Relaxed structures: amorphous Ge15S47Te38

A learned potential made each cell by melting and quenching, and DFT then relaxed it at 0 K.

A cell of the glass, with its volume free (Ge15S47Te38), relaxed in r2SCAN+rVV10:
100
Lattice="14.5907 0 0 0 14.5907 0 0 0 14.5907" pbc="T T T"
Te 13.718 8.752 0.14
Te 1.206 0.956 0.336
Te 11.587 12.714 0.411
S 9.045 0.618 0.676
Te 11.954 6.652 0.708
Te 14.339 5.162 0.847
Te 9.217 9.042 0.927
S 14.274 12.601 0.877
Te 12.978 2.712 1.385
S 2.146 9.805 1.678
S 5.458 -0.001 2.044
S 3.324 8.166 2.124
S 11.053 3.971 2.209
Ge 7.684 0.156 2.36
Te 4.952 3.981 2.423
Te 7.972 5.481 2.626
Te 7.395 8.152 2.83
S 5.287 10.963 2.79
S 3.112 2.292 2.907
Ge 14.543 12.704 3.023
Ge 3.083 11.142 3.216
S 2.167 13.135 3.317
S 8.262 12.796 3.35
S 8.21 1.96 3.58
S 1.431 3.229 3.564
S 13.613 10.839 3.867
S 13.813 0.02 4.009
S 5.064 14.319 4.072
Ge 6.225 12.399 4.189
Te 12.103 4.622 4.365
Ge 2.991 8.088 4.36
Te 6.204 2.826 4.674
S 11.659 6.917 4.686
S 1.396 6.65 4.957
S 2.584 10.13 5.143
Te 7.845 4.954 5.456
S 4.675 7.252 5.584
Ge 1.713 2.995 5.778
Te 8.99 9.154 5.966
Ge 13.373 11.425 6.01
S 11.493 12.662 5.99
Ge 0.169 14.487 6.032
S 10.141 6.981 6.155
S 2.156 0.881 6.319
S 3.687 3.893 6.303
S 6.374 11.612 6.289
S 10.158 1.344 6.397
Ge 2.989 6.021 6.394
Te 8.327 14.385 6.57
S 0.63 12.425 6.714
S 0.049 4.074 6.774
S 13.116 9.5 7.096
Te 4.289 12.448 7.18
Ge 11.556 14.475 7.334
S 13.506 0.906 7.569
Te 9.78 10.704 8.049
Te 6.571 3.598 8.097
S 2.393 6.482 8.471
Te 6.846 7.479 8.581
Ge 0.704 5.002 8.754
S 5.245 14.04 8.796
Te 9.104 3.843 8.996
S 13.543 6.109 9.346
Ge 13.489 10.049 9.253
Te 8.407 14.175 9.324
S 1.168 9.848 9.406
S 10.871 14.043 9.418
S 2.028 13.544 9.539
Te 9.107 6.556 9.935
Te 3.881 3.348 9.953
S 13.399 12.177 9.982
S 1.417 3.375 10.179
Te 8.353 9.785 10.277
Ge 0.961 11.816 10.448
Te 12.051 2.556 10.539
Ge 4.029 13.15 10.477
S 12.131 8.837 10.604
S 4.347 10.91 10.581
Te 5 7.582 10.658
Te 11.91 5.172 11.431
S 9.655 11.531 11.483
Te 9.239 2.207 11.614
Te 4.982 5.077 11.766
Te 0.221 8.347 12.23
S 6.78 2.266 12.423
S 4.126 14.28 12.383
Te 0.05 0.286 12.516
Ge 3.256 10.419 12.506
Te 11.523 10.359 12.53
S 1.507 11.797 12.633
Te 0.526 4.519 12.767
S 2.609 8.266 12.775
Te 6.465 14.518 12.919
Te 11.995 0.213 13.066
Te 9.854 4.277 13.33
Te 7.499 8.648 13.403
S 6.508 10.877 13.361
Te 2.588 3.24 14.018
S 4.674 10.806 14.237
S 9.199 13.431 14.246

A cell of the glass, with its volume free (Ge15S47Te38), relaxed in r2SCAN+rVV10:
100
Lattice="14.7349 0 0 0 14.7349 0 0 0 14.7349" pbc="T T T"
S 9.129 1.169 0.19
Te 12.278 14.489 0.171
Ge 3.869 12.278 0.341
S 2.011 10.966 0.433
Te 3.326 6.707 0.672
Ge 12.826 9.689 0.83
Te 3.381 2.794 0.892
Te 0.022 7.974 0.958
Te 7.474 11.258 0.989
Ge 0.41 12.367 1.091
Te 14.246 4.395 1.395
Te 7.142 8.189 1.522
Te 0.842 2.027 1.731
S 10.89 8.975 1.682
Te 4.48 8.839 1.867
S 13.396 11.446 2.134
S 8.642 1.096 2.216
Te 6.875 5.32 2.349
S 4.622 12.579 2.478
Te 9.945 10.985 2.626
S 1.134 13.81 2.671
Te 12.038 2.195 2.771
Te 4.977 1.729 2.873
S 10.342 0.395 3.113
Te 3.712 5.58 3.281
Te 0.15 7.796 3.719
Ge 2.754 12.644 3.664
Te 0.934 5.167 4.025
S 2.083 10.548 4.127
Te 10.37 6.021 4.167
Te 8.196 8.915 4.468
Te 12.007 3.87 5.004
Te 4.299 3.197 5.069
Te 7.443 13.007 5.27
Te 5.812 7.731 5.457
S 3.352 13.732 5.549
Te 11.838 7.844 5.56
S 0.626 1.527 5.73
Te 6.766 1.392 5.812
Te 7.842 4.06 5.847
S 14.529 12.734 5.962
Ge 1.095 10.941 6.099
Te 11.072 11.589 6.128
Ge 1.348 14.252 6.395
Te 9.322 0.278 6.491
S 14.559 9.245 6.823
Te 9.73 9.126 7.051
Te 5.949 11.683 7.136
Te 9.908 3.287 7.449
S 2.538 7.105 7.448
S 2.571 10.884 7.783
Ge 0.771 1.94 7.925
Ge 6.572 7.045 7.893
S 5.364 5.1 8.117
S 8.686 6.837 8.227
Ge 1.566 8.929 8.227
S 2.424 3.409 8.276
S 13.404 2.539 8.411
S 7.478 10.564 8.559
Te 11.657 12.524 8.617
S 1.447 14.649 8.597
S 14.5 5.874 8.932
Ge 3.963 6.505 9.1
S 8.084 3.067 9.223
Te 9.659 14.382 9.271
S 5.219 0.094 9.461
S 5.349 8.192 9.466
Ge 13.787 4.05 9.998
S 1.093 8.969 10.399
Te 4.372 12.747 10.422
Ge 2.429 3.664 10.504
S 12.217 8.145 10.469
Ge 14.293 7.347 10.603
S 9.72 10.4 10.823
S 6.299 0.79 11.042
S 11.869 4.494 11.004
S 3.042 5.759 10.986
Te 7.589 11.56 10.991
S 8.826 3.133 11.065
S 0.483 3.08 11.413
S 5.545 2.669 11.507
S 10.875 13.484 11.621
S 8.467 5.15 11.749
S 3.565 2.343 11.935
Te 2.35 13.464 12.09
S 9.384 8.891 12.245
Te 11.745 0.834 12.46
S 14.715 6.43 12.583
Ge 11.549 8.524 12.579
Ge 12.772 5.319 12.891
S 12.701 10.274 13.381
Te 9.132 12.435 13.57
S 8.637 4.897 13.711
S 11.411 6.743 13.924
S 7.995 14.585 13.876
S 5.415 11.233 13.97
S 12.918 3.531 14.127
S 14.417 13.546 14.094
S 3.408 14.254 14.111
Te 6.445 4.12 14.665

A cell of the glass, with its volume free (Ge15S47Te38), relaxed in r2SCAN+rVV10:
100
Lattice="14.5235 0 0 0 14.5235 0 0 0 14.5235" pbc="T T T"
S 1.028 11.949 0.358
S 7.35 6.953 0.625
Te 10.932 12.233 0.643
Te 5.588 3.154 0.651
Ge 5.03 10.387 0.944
S 4.352 12.516 0.907
Te 9.982 0.166 1.078
Te 1.326 5.501 1.182
Te 1.512 9.731 1.154
Te 1.683 1.1 1.268
Te 11.272 7.124 1.438
S 10.273 3.532 1.746
Te 12.044 1.83 2.061
Te 3.731 6.283 2.231
S 7.427 12.82 2.494
Te 8.714 7.966 2.56
S 14.385 7.183 2.667
S 10.617 10.918 2.753
Te 4.762 2.22 3.025
S 5.155 9.762 3.082
S 0.719 2.246 3.195
Te 13.841 13.29 3.213
Te 7.54 5.653 3.796
Ge 9.071 12.13 3.829
Ge 6.191 11.591 3.9
Te 13.835 10.61 3.972
Te 7.16 1.733 4.422
Te 3.774 4.734 4.446
Te 14.176 5.768 4.57
Te 1.996 10.619 4.596
Te 10.981 8.311 4.678
S 4.64 12.971 4.739
Te 11.389 5.199 4.964
S 10.065 13.773 5.006
Te 1.77 1.388 5.179
S 7.842 10.863 5.227
Te 12.215 2.513 5.403
Te 14.261 14.107 5.806
S 14.479 7.519 6.116
Te 5.913 14.488 6.115
Te 2.931 7.251 6.239
Te 7.175 6.446 6.349
S 10.889 12.463 6.381
S 5.303 7.944 6.573
Te 1.81 11.661 7.172
Te 10.319 8.568 7.363
S 3.694 3.351 7.581
Te 13.429 2.751 7.928
Te 1.914 5.063 7.864
S 12.201 9.9 7.94
S 9.531 12.225 7.911
S 5.291 11.091 8.252
Te 13.299 6.043 8.407
S 3.419 10.237 8.402
S 9.788 1.111 8.558
S 7.218 3.702 8.939
Ge 4.995 3.901 9.267
S 12.623 13.415 9.345
S 3.336 13.877 9.342
Ge 10.403 13.658 9.391
Ge 11.347 2.451 9.455
Te 14.299 8.505 9.499
S 6.812 14.041 9.607
S 8.106 7.133 9.682
S 10.447 4.496 9.803
S 4.523 5.993 9.883
Ge 5.092 12.622 9.871
Te 8.393 9.42 10.336
S 12.189 5.309 10.515
S 0.728 0.893 10.612
Te 12.241 9.869 10.752
S 4.884 2.507 11.041
Ge 6.402 6.444 11.005
Ge 13.235 0.091 11.122
Ge 7.029 3.117 11.107
Ge 2.061 13.725 11.141
S 1.124 11.703 11.17
Te 1.147 4.606 11.282
S 9.688 13.031 11.45
S 11.949 1.836 11.53
Ge 7.821 14.274 11.572
Te 1.203 7.31 11.719
S 4.901 11.451 11.759
S 8.612 1.815 11.885
S 5.632 8.101 12.252
S 7.232 4.912 12.415
S 9.29 8.94 12.509
S 3.15 14.505 12.933
Ge 14.346 11.712 13.011
S 13.173 9.847 13.093
S 13.169 13.634 13.12
S 0.165 3.596 13.23
Ge 4.806 13.046 13.306
S 6.78 14.061 13.521
Te 10.806 6.047 13.614
Ge 7.356 8.532 13.614
Te 2.553 3.244 14.169
S 9.913 3.8 14.322
S 3.507 9.141 14.393
S 7.034 10.532 14.508

A cell of the glass, with its volume free (Ge15S47Te38), relaxed in r2SCAN+rVV10:
100
Lattice="14.5925 0 0 0 14.5925 0 0 0 14.5925" pbc="T T T"
S 5.472 1.696 0.078
Te 1.635 14.389 0.064
S 9.011 0.829 0.181
S 11.515 3.416 0.177
Te 13.661 8.126 0.207
S 5.154 5.012 0.313
Te 11.399 12.215 0.445
Ge 9.325 3.032 0.519
S 7.352 8.226 0.662
S 13.966 5.765 0.829
Te 3.72 7 0.919
Te 2.523 9.978 0.892
S 10.262 6.747 1.206
Ge 4.429 3.218 1.338
Te 5.344 14.198 1.254
Te 13.957 0.633 1.406
Ge 11.882 5.207 1.48
S 2.206 3.135 1.668
S 0.291 9.32 1.839
S 9.581 12.39 2.028
Ge 9.391 0.003 2.201
Te 13.4 12.639 2.256
S 8.562 3.654 2.54
S 5.923 10.731 2.6
Ge 6.449 8.551 2.689
S 2.503 11.62 2.983
S 11.171 1.073 3.085
S 4.708 7.222 3.116
S 5.035 2.939 3.513
S 7.695 0.2 3.64
Ge 2.84 2.648 3.79
Ge 10.231 2.965 3.877
S 8.225 8.058 3.941
Te 12.092 4.721 4.044
S 2.361 0.471 4.11
Ge 4.296 11.096 4.095
Te 0.041 0.878 4.505
S 8.065 11.309 5.062
Te 7.478 6.08 5.156
S 4.855 12.994 5.211
S 11.478 10.206 5.299
S 0.597 10.414 5.421
Ge 8.856 0.347 5.547
S 4.284 9.471 5.645
Te 1.701 3.957 5.744
S 10.705 13.681 5.754
S 9.45 2.47 5.933
S 14.326 7.164 6.079
Ge 9.975 11.612 6.139
Ge 6.675 12.453 6.345
Te 3.86 5.469 6.515
S 1.561 11.911 6.473
Te 5.928 3.658 6.898
Ge 0.224 9.048 7.144
S 12.597 4.065 7.183
S 7.398 14.421 7.151
Ge 3.18 10.535 7.269
Te 0.558 1.261 7.383
S 10.999 7.234 7.444
Ge 11.493 9.407 7.406
Ge 13.006 6.116 7.598
Te 7.695 7.432 7.598
Te 3.065 0.161 7.821
Te 13.623 13.593 8.126
S 11.984 0.812 8.209
S 9.916 10.78 8.243
S 6.366 11.146 8.164
S 2.07 8.963 8.407
S 5.493 7.712 8.5
S 13.324 9.912 8.553
S 4.485 11.653 8.757
S 6.509 4.098 9.228
Te 8.662 5.218 9.248
S 14.089 6.536 9.518
Te 12.724 2.346 9.923
S 2.767 0.355 10.179
Te 8.485 1.061 10.172
Te 3.069 2.906 10.308
Te 3.241 6.038 10.67
S 10.946 8.211 10.684
Te 11.76 12.866 10.743
Te 6.09 8.411 10.873
Te 1.235 11.789 11.132
Te 12.343 6.26 11.165
Te 9.859 3.107 11.404
Te 9.142 13.385 11.535
S 5.443 6.264 11.73
Te 13.19 0.339 11.882
S 2.961 10.194 11.908
Te 5.834 12.717 12.294
Te 1.596 2.893 12.662
Te 11.153 9.549 12.721
Te 1.525 5.739 12.755
S 2.032 8.841 13.08
Te 7.954 4.202 13.264
Te 9.949 7.017 13.431
S 7.276 11.192 13.422
Te 0.185 12.212 13.594
Te 5.739 9.28 13.829
S 4.228 12.957 14.11

A cell of the glass, with its volume free (Ge15S47Te38), relaxed in r2SCAN+rVV10:
100
Lattice="14.5373 0 0 0 14.5373 0 0 0 14.5373" pbc="T T T"
S 7.181 11.173 0.007
S 11.483 2.034 0.232
S 5.304 0.345 0.273
Ge 10.808 14.486 0.62
S 1.683 8.794 0.759
S 10.421 10.423 0.867
S 1.793 0.7 1.021
Ge 12.404 11.352 1.133
Te 5.105 4.494 1.187
S 5.162 8.278 1.287
S 8.72 14.335 1.391
Te 2.311 4.667 1.48
Te 8.107 2.15 1.725
Ge 14.207 8.513 1.68
Ge 6.232 10.172 1.76
S 12.292 13.431 1.972
S 10.725 5.218 2.146
Ge 11.328 3.063 2.212
Te 8.303 5.41 2.242
S 13.564 10.362 2.769
S 4.64 11.463 2.765
S 13.496 3.206 2.946
Te 9.511 11.191 3.024
Te 3.034 0.704 3.063
S 14.111 6.805 3.105
S 7.82 9.517 3.212
Te 3.619 3.406 3.698
S 10.555 1.965 4.022
Te 5.919 13.039 4.072
Te 2.568 9.082 4.413
Te 5.605 6.579 4.622
Ge 12.62 2.424 4.816
Te 7.666 4.732 4.936
S 10.902 7.147 4.965
Te 13.42 7.786 5.2
S 13.79 0.59 5.365
Te 1.519 11.48 5.502
Te 9.995 9.08 5.974
S 1.48 7.778 6.055
Te 14.499 5.24 6.199
Te 2.574 0.001 6.332
S 7.112 1.21 6.367
Te 11.926 12.082 6.446
S 12.5 3.872 6.534
Te 6.002 11.835 6.499
Te 9.06 12.4 6.66
Te 2.172 2.797 6.863
Te 5.516 7.862 7.042
Te 9.448 0.81 7.224
Te 13.041 0.096 7.591
Te 3.884 5.649 7.766
S 9.586 7.907 8.125
Te 5.842 1.882 8.247
Te 6.759 4.521 8.151
Te 1.519 10.968 8.177
Te 13.735 9.344 8.334
Te 4.135 13.311 8.254
Te 9.533 3.619 8.49
S 12.015 10.988 8.589
Te 0.075 2.625 8.701
S 6.42 9.941 9.226
Ge 8.33 8.883 9.705
Te 8.718 14.49 9.897
Te 0.924 7.017 10.038
S 1.514 1.263 10.132
Te 3.267 5.606 10.453
S 7.961 6.88 10.692
Te 6.521 11.996 10.741
S 13.509 13.084 10.701
S 12.709 2.126 10.957
Te 9.129 2.523 10.983
S 9.403 10.146 11.244
Ge 14.265 0.582 11.264
Te 12.594 5.832 11.271
S 4.998 2.189 11.645
S 1.154 8.756 11.692
S 10.846 8.76 11.763
S 3.159 13.942 11.992
S 5.395 8.724 12.211
S 7.604 14.061 12.319
Te 14.078 3.871 12.379
Ge 9.404 7.124 12.373
S 10.53 5.235 12.636
S 2.45 12.107 12.556
S 3.475 2.737 12.937
Ge 5.652 10.81 12.934
Ge 12.986 13.107 12.881
Ge 6.455 1.244 13.129
S 10.822 13.567 13.118
S 1.548 5.609 13.438
S 14.342 0.263 13.465
S 5.524 5.523 13.48
Ge 0.745 7.654 13.612
S 13.524 11.152 13.751
Ge 3.299 0.706 13.896
S 7.917 2.757 13.926
Ge 6.177 7.57 13.935
S 3.754 11.487 13.979
S 8.4 7.747 14.271
S 13.159 7.758 14.386

A cell of the glass, with its volume free (Ge15S47Te38), relaxed in r2SCAN+rVV10:
100
Lattice="14.5095 0 0 0 14.5095 0 0 0 14.5095" pbc="T T T"
Te 3.595 13.993 0.043
Ge 14.061 14.374 0.15
Te 0.306 4.173 0.239
S 3.642 2.602 0.333
Te 13.2 10.77 0.431
Ge 7.405 5.3 0.491
S 12.368 12.991 0.642
S 11.14 7.592 0.724
Te 2.901 9.985 0.694
S 1.382 13.482 1.006
S 13.076 1.647 1.118
Te 6.953 10.611 1.189
S 7.011 3.37 1.516
Te 14.435 7.69 1.765
Te 3.079 4.578 1.886
S 10.688 4.128 2.01
S 7.934 6.687 2.123
Ge 10.136 6.271 2.224
Te 7.273 13.981 2.342
Te 4.904 9.07 2.353
S 8.628 9.932 2.766
Te 4.721 0.357 3.218
Te 2.285 7.315 3.227
S 14.291 11.173 3.351
S 14.212 0.141 3.822
Te 3.468 12.388 3.778
S 10.93 12.79 3.892
Ge 11.386 3.769 4.109
Te 2.869 3.047 4.203
S 10.811 6.955 4.242
S 13.61 3.739 4.294
Te 13.203 9.252 4.382
Ge 13.113 12.79 4.375
S 5.387 6.104 4.536
S 10.961 1.684 4.731
Ge 7.929 10.662 4.777
S 7.487 12.814 4.794
Ge 13.195 1.679 5.131
Te 7.017 2.549 5.093
S 10.266 5.288 5.371
S 6.173 9.561 5.672
Te 1.059 8.401 5.809
Te 6.978 7.252 5.888
Ge 10.682 12.13 6.027
Te 5.058 0.704 6.073
S 9.675 10.136 6.121
Te 3.872 5.032 6.214
S 12.872 12.236 6.548
Te 3.701 12.401 6.488
Te 1.261 14.223 6.876
S 13.807 1.431 7.198
Te 7.04 3.966 7.434
S 9.9 13.631 7.47
S 13.504 5.405 7.612
Te 3.284 7.456 7.708
Te 9.567 2.825 7.765
Te 12.078 7.322 7.831
Te 7.583 13.105 7.765
Te 13.982 9.305 8.269
Te 2.68 2.496 8.993
Te 4.764 9.474 8.959
Te 5.183 1.374 9.097
Te 0.657 12.88 9.149
S 8.49 7.489 9.185
S 12.148 2.73 9.904
Te 13.771 4.548 9.855
S 10.309 10.316 9.951
S 10.271 3.491 10.057
S 7.929 5.73 10.057
S 7.598 12.886 10.239
S 5.865 5.866 10.262
S 0.194 8.195 10.323
Te 4.4 13.288 10.311
S 11.574 13.429 10.811
S 2.119 13.859 10.823
Ge 9.687 8.403 10.873
S 8.052 0.234 10.996
Te 3.973 8.66 11.439
S 11.241 6.962 11.589
Te 1.46 9.818 11.588
Te 2.406 2.771 11.717
S 3.102 5.063 11.825
Ge 11.038 11.472 11.756
Ge 9.938 14.188 12.108
Ge 5.301 4.998 12.268
S 6.311 3.028 12.373
S 12.726 10.28 12.534
S 13.985 0.644 12.56
S 8.532 8.599 12.775
S 12.825 4.161 13.136
S 9.493 12.244 13.179
S 10.267 1.54 13.286
Te 4.203 11.534 13.313
Ge 9.976 6.994 13.419
Ge 12.461 2.024 13.49
S 9.085 4.961 13.576
Te 1.002 6.693 13.905
S 5.626 6.284 14.067
S 6.522 0.198 14.412
Ge 5.834 2.322 14.464
